Relaxed point defects in NiMg3O4 (R-3m)

Each is one defect in a periodic cell, named by the atoms that it adds and removes. Nearby atoms may have rearranged, and its site needn't be the most stable one. Unless it was free, the lattice is the bulk crystal's, which may come from another functional.

One Ni vacancy (Mg36Ni11O48, net moment 20 μB), relaxed in r2SCAN+U:
95
Lattice="8.9241 5.1523 0 0 -10.3047 0 2.9747 -24.0443 -9.6588" pbc="T T T"
Ni 4.429 -31.828 -9.658
Ni 8.944 -29.195 -9.657
Ni 7.449 -26.597 -9.658
Ni 8.923 -24.045 -9.657
Ni 10.434 -26.661 -9.638
Ni 11.886 -24.05 -9.642
O 5.872 -27.437 -8.517
O 4.531 -25.054 -8.481
O 7.496 -19.689 -8.514
O 10.23 -19.744 -8.477
O 4.481 -30.03 -8.443
O 2.959 -27.475 -8.439
O 8.898 -27.468 -8.432
O 7.438 -24.905 -8.442
O 10.405 -24.888 -8.439
O 5.951 -22.322 -8.445
O 8.908 -22.326 -8.444
O 2.967 -22.218 -8.384
Mg 2.964 -25.733 -7.333
Mg 4.409 -23.188 -7.346
Mg 7.423 -23.195 -7.264
Mg 10.395 -23.179 -7.254
Mg 5.918 -20.622 -7.252
Mg 10.442 -18.024 -7.328
Mg 5.962 -25.76 -7.241
Mg 2.968 -20.591 -7.242
Mg 8.903 -20.622 -7.24
Mg 4.443 -18.023 -7.248
Mg 7.462 -18.023 -7.231
Mg 8.932 -15.447 -7.247
O 2.972 -24.057 -6.093
O 7.428 -21.461 -6.05
O 5.962 -18.883 -6.069
O 5.936 -13.739 -6.058
O 10.41 -11.151 -6.057
O 4.467 -21.461 -6.033
O 2.973 -18.883 -6.04
O 8.915 -18.891 -6.034
O 4.46 -16.321 -6.04
O 7.432 -16.318 -6.04
O 10.393 -16.304 -6.02
O 8.915 -13.739 -6.027
Mg 4.46 -14.6 -4.854
Mg 10.412 -9.44 -4.852
Mg 4.461 -19.752 -4.829
Mg 1.487 -19.749 -4.804
Mg 2.975 -17.167 -4.842
Mg 5.955 -17.168 -4.817
Mg 8.937 -17.176 -4.813
Mg 7.435 -14.601 -4.806
Mg 2.967 -12.011 -4.843
Mg 5.938 -12.026 -4.843
Mg 8.923 -12.035 -4.815
Mg 7.439 -9.447 -4.825
O 1.493 -18.022 -3.629
O 5.943 -15.459 -3.62
O 2.976 -15.442 -3.597
O 1.498 -12.89 -3.628
O 4.458 -12.892 -3.618
O 7.438 -12.892 -3.602
O 2.987 -10.309 -3.626
O 5.96 -10.305 -3.622
O 8.938 -10.311 -3.606
O 4.474 -7.729 -3.622
O 7.446 -7.727 -3.6
O 8.911 -5.16 -3.561
Mg 2.969 -13.714 -2.43
Mg 4.464 -11.151 -2.406
Mg 7.436 -11.179 -2.39
Mg 2.991 -8.581 -2.413
Mg 5.965 -8.597 -2.398
Mg 8.929 -8.612 -2.419
Mg 1.492 -6.043 -2.41
Mg 4.48 -6.022 -2.414
Mg 5.941 -3.425 -2.418
Mg 1.479 -11.13 -2.327
Mg 7.467 -6.007 -2.328
Mg 8.945 -3.482 -2.308
O 1.581 -9.395 -1.271
O 4.478 -9.442 -1.216
O 9.021 -7.024 -1.183
O 5.96 -6.88 -1.219
O 2.988 -6.839 -1.218
O 7.269 -4.31 -1.176
O 2.997 -1.735 -1.225
O 5.946 -1.718 -1.215
O 8.926 -1.715 -1.213
O 7.447 0.845 -1.211
O 4.537 -4.34 -1.14
O 1.512 -4.213 -1.145
Ni 4.463 -7.742 -0.015
Ni 2.967 -5.165 0
Ni 1.479 -2.558 -0.002
Ni 2.927 0.001 -0.019
Ni 7.453 2.603 0.001
